Relaxed structures: CaZrMn4Si4

In CaZrMn4Si4, one Si atom in 16 (site 2 of 2) was replaced by Al, Ga or Pb. All runs used one cell of 40 atoms, in which the atoms and the lattice relaxed.

CaZrMn4Si4 (P4/mmm), spin-polarized, relaxed in PBEsol:
{"group": "P4/mmm", "cell": {"a": 3.777, "c": 10.312}, "sites": [["Ca", "1a", 0, 0, 0], ["Mn", "4i", 0, 0.5, 0.2567], ["Si", "2g", 0, 0, 0.3865], ["Si", "2h", 0.5, 0.5, 0.1229], ["Zr", "1d", 0.5, 0.5, 0.5]]}

CaZrMn4Si4 (P4/mmm), spin-polarized, relaxed in HSE06 (doubtful):
{"group": "P4/mmm", "cell": {"a": 4.012, "c": 10.769}, "sites": [["Ca", "1a", 0, 0, 0], ["Mn", "4i", 0, 0.5, 0.2551], ["Si", "2g", 0, 0, 0.394], ["Si", "2h", 0.5, 0.5, 0.1104], ["Zr", "1d", 0.5, 0.5, 0.5]]}

Al substituting for Si (site 2 of 2) in CaZrMn4Si4 (P4/mmm), 1 in 16, spin-polarized, relaxed in PBEsol:
{"group": "I4mm", "cell": {"a": 7.567, "c": 20.728}, "sites": [["Al", "2a", 0, 0, 0.3105], ["Ca", "8c", 0.2481, 0.2481, 0.749], ["Mn", "8d", 0, 0.2498, 0.8784], ["Mn", "8d", 0, 0.25, 0.6212], ["Mn", "8d", 0, 0.2507, 0.1211], ["Mn", "8d", 0, 0.2562, 0.3805], ["Si", "2a", 0, 0, 0.1868], ["Si", "2a", 0, 0, 0.6878], ["Si", "2a", 0, 0, 0.8117], ["Si", "4b", 0, 0.5, 0.1879], ["Si", "4b", 0, 0.5, 0.3113], ["Si", "8c", 0.2485, 0.2485, 0.9439], ["Si", "8c", 0.2499, 0.2499, 0.0568], ["Zr", "2a", 0, 0, 0.0003], ["Zr", "2a", 0, 0, 0.4993], ["Zr", "4b", 0, 0.5, 0.0007]]}

Al substituting for Si (site 2 of 2) in CaZrMn4Si4 (P4/mmm), 1 in 16, spin-polarized, relaxed in r2SCAN:
{"group": "I4mm", "cell": {"a": 7.654, "c": 21.189}, "sites": [["Al", "2a", 0, 0, 0.3095], ["Ca", "8c", 0.2479, 0.2479, 0.7489], ["Mn", "8d", 0, 0.2491, 0.8785], ["Mn", "8d", 0, 0.2501, 0.6212], ["Mn", "8d", 0, 0.2505, 0.121], ["Mn", "8d", 0, 0.2547, 0.3803], ["Si", "2a", 0, 0, 0.1873], ["Si", "2a", 0, 0, 0.6876], ["Si", "2a", 0, 0, 0.8114], ["Si", "4b", 0, 0.5, 0.1881], ["Si", "4b", 0, 0.5, 0.3113], ["Si", "8c", 0.2485, 0.2485, 0.9454], ["Si", "8c", 0.2499, 0.2499, 0.5555], ["Zr", "2a", 0, 0, 0.0006], ["Zr", "2a", 0, 0, 0.4997], ["Zr", "4b", 0, 0.5, 0.0007]]}

Al substituting for Si (site 2 of 2) in CaZrMn4Si4 (P4/mmm), 1 in 16, spin-polarized, relaxed in HSE06 (doubtful):
{"group": "I4mm", "cell": {"a": 8.033, "c": 21.695}, "sites": [["Al", "2a", 0, 0, 0.3052], ["Ca", "8c", 0.2482, 0.2482, 0.7488], ["Mn", "8d", 0, 0.2494, 0.8773], ["Mn", "8d", 0, 0.2502, 0.122], ["Mn", "8d", 0, 0.2504, 0.6222], ["Mn", "8d", 0, 0.2529, 0.3792], ["Si", "2a", 0, 0, 0.1928], ["Si", "2a", 0, 0, 0.6944], ["Si", "2a", 0, 0, 0.8045], ["Si", "4b", 0, 0.5, 0.1947], ["Si", "4b", 0, 0.5, 0.305], ["Si", "8c", 0.2492, 0.2492, 0.9478], ["Si", "8c", 0.25, 0.25, 0.053], ["Zr", "2a", 0, 0, 0.0002], ["Zr", "2a", 0, 0, 0.4999], ["Zr", "4b", 0, 0.5, 0.0011]]}

Ga substituting for Si (site 2 of 2) in CaZrMn4Si4 (P4/mmm), 1 in 16, spin-polarized, relaxed in PBEsol:
{"group": "I4mm", "cell": {"a": 7.563, "c": 20.703}, "sites": [["Ca", "8c", 0.2494, 0.2494, 0.7495], ["Ga", "2a", 0, 0, 0.3083], ["Mn", "8d", 0, 0.2497, 0.8785], ["Mn", "8d", 0, 0.2501, 0.6215], ["Mn", "8d", 0, 0.2514, 0.1212], ["Mn", "8d", 0, 0.2531, 0.3798], ["Si", "2a", 0, 0, 0.1861], ["Si", "2a", 0, 0, 0.6882], ["Si", "2a", 0, 0, 0.8117], ["Si", "4b", 0, 0.5, 0.1883], ["Si", "4b", 0, 0.5, 0.3118], ["Si", "8c", 0.2489, 0.2489, 0.9438], ["Si", "8c", 0.2499, 0.2499, 0.5568], ["Zr", "2a", 0, 0, 0.0004], ["Zr", "2a", 0, 0, 0.5002], ["Zr", "4b", 0, 0.5, 0.0003]]}

Ga substituting for Si (site 2 of 2) in CaZrMn4Si4 (P4/mmm), 1 in 16, spin-polarized, relaxed in r2SCAN:
{"group": "I4mm", "cell": {"a": 7.649, "c": 21.164}, "sites": [["Ca", "8c", 0.2495, 0.2495, 0.7494], ["Ga", "2a", 0, 0, 0.3081], ["Mn", "8d", 0, 0.249, 0.8785], ["Mn", "8d", 0, 0.2499, 0.6215], ["Mn", "8d", 0, 0.2508, 0.121], ["Mn", "8d", 0, 0.2533, 0.3798], ["Si", "2a", 0, 0, 0.1867], ["Si", "2a", 0, 0, 0.6883], ["Si", "2a", 0, 0, 0.8113], ["Si", "4b", 0, 0.5, 0.1883], ["Si", "4b", 0, 0.5, 0.3114], ["Si", "8c", 0.2487, 0.2487, 0.9453], ["Si", "8c", 0.2497, 0.2497, 0.5556], ["Zr", "2a", 0, 0, 0.0005], ["Zr", "2a", 0, 0, 0.5002], ["Zr", "4b", 0, 0.5, 0.0005]]}

Ga substituting for Si (site 2 of 2) in CaZrMn4Si4 (P4/mmm), 1 in 16, spin-polarized, relaxed in HSE06 (doubtful):
{"group": "I4mm", "cell": {"a": 8.03, "c": 21.65}, "sites": [["Ca", "8c", 0.2494, 0.2494, 0.7493], ["Ga", "2a", 0, 0, 0.3042], ["Mn", "8d", 0, 0.2493, 0.8775], ["Mn", "8d", 0, 0.2501, 0.1221], ["Mn", "8d", 0, 0.2502, 0.6225], ["Mn", "8d", 0, 0.2512, 0.3784], ["Si", "2a", 0, 0, 0.1929], ["Si", "2a", 0, 0, 0.6948], ["Si", "2a", 0, 0, 0.8046], ["Si", "4b", 0, 0.5, 0.1949], ["Si", "4b", 0, 0.5, 0.3052], ["Si", "8c", 0.2497, 0.2497, 0.9475], ["Si", "8c", 0.2498, 0.2498, 0.553], ["Zr", "2a", 0, 0, 0.5003], ["Zr", "2a", 0, 0, 0.9999], ["Zr", "4b", 0, 0.5, 0.0009]]}

Pb substituting for Si (site 2 of 2) in CaZrMn4Si4 (P4/mmm), 1 in 16, spin-polarized, relaxed in PBEsol:
{"group": "I4mm", "cell": {"a": 7.588, "c": 20.904}, "sites": [["Ca", "8c", 0.2445, 0.2445, 0.7472], ["Mn", "8d", 0, 0.2496, 0.8789], ["Mn", "8d", 0, 0.2509, 0.6208], ["Mn", "8d", 0, 0.2548, 0.1203], ["Mn", "8d", 0, 0.2663, 0.3838], ["Pb", "2a", 0, 0, 0.3079], ["Si", "2a", 0, 0, 0.1798], ["Si", "2a", 0, 0, 0.6862], ["Si", "2a", 0, 0, 0.8122], ["Si", "4b", 0, 0.5, 0.188], ["Si", "4b", 0, 0.5, 0.3111], ["Si", "8c", 0.2468, 0.2468, 0.945], ["Si", "8c", 0.2497, 0.2497, 0.057], ["Zr", "2a", 0, 0, 0.0012], ["Zr", "2a", 0, 0, 0.5004], ["Zr", "4b", 0, 0.5, 0.0013]]}

Pb substituting for Si (site 2 of 2) in CaZrMn4Si4 (P4/mmm), 1 in 16, spin-polarized, relaxed in r2SCAN:
{"group": "I4mm", "cell": {"a": 7.677, "c": 21.359}, "sites": [["Ca", "8c", 0.2442, 0.2442, 0.7472], ["Mn", "8d", 0, 0.2496, 0.8791], ["Mn", "8d", 0, 0.251, 0.6208], ["Mn", "8d", 0, 0.2543, 0.1199], ["Mn", "8d", 0, 0.264, 0.3838], ["Pb", "2a", 0, 0, 0.307], ["Si", "2a", 0, 0, 0.1799], ["Si", "2a", 0, 0, 0.6857], ["Si", "2a", 0, 0, 0.8129], ["Si", "4b", 0, 0.5, 0.1878], ["Si", "4b", 0, 0.5, 0.3116], ["Si", "8c", 0.2467, 0.2467, 0.9463], ["Si", "8c", 0.2496, 0.2496, 0.5557], ["Zr", "2a", 0, 0, 0.0012], ["Zr", "2a", 0, 0, 0.5009], ["Zr", "4b", 0, 0.5, 0.0011]]}

Pb substituting for Si (site 2 of 2) in CaZrMn4Si4 (P4/mmm), 1 in 16, spin-polarized, relaxed in HSE06 (doubtful):
{"group": "I4mm", "cell": {"a": 8.077, "c": 21.768}, "sites": [["Ca", "8c", 0.2463, 0.2463, 0.7478], ["Mn", "8d", 0, 0.2472, 0.8772], ["Mn", "8d", 0, 0.2498, 0.622], ["Mn", "8d", 0, 0.2542, 0.1206], ["Mn", "8d", 0, 0.2632, 0.3828], ["Pb", "2a", 0, 0, 0.3048], ["Si", "2a", 0, 0, 0.1851], ["Si", "2a", 0, 0, 0.6938], ["Si", "2a", 0, 0, 0.8042], ["Si", "4b", 0, 0.5, 0.1946], ["Si", "4b", 0, 0.5, 0.3054], ["Si", "8c", 0.2471, 0.2471, 0.9481], ["Si", "8c", 0.2492, 0.2492, 0.5532], ["Zr", "2a", 0, 0, 0.0006], ["Zr", "2a", 0, 0, 0.5015], ["Zr", "4b", 0, 0.5, 0.0012]]}
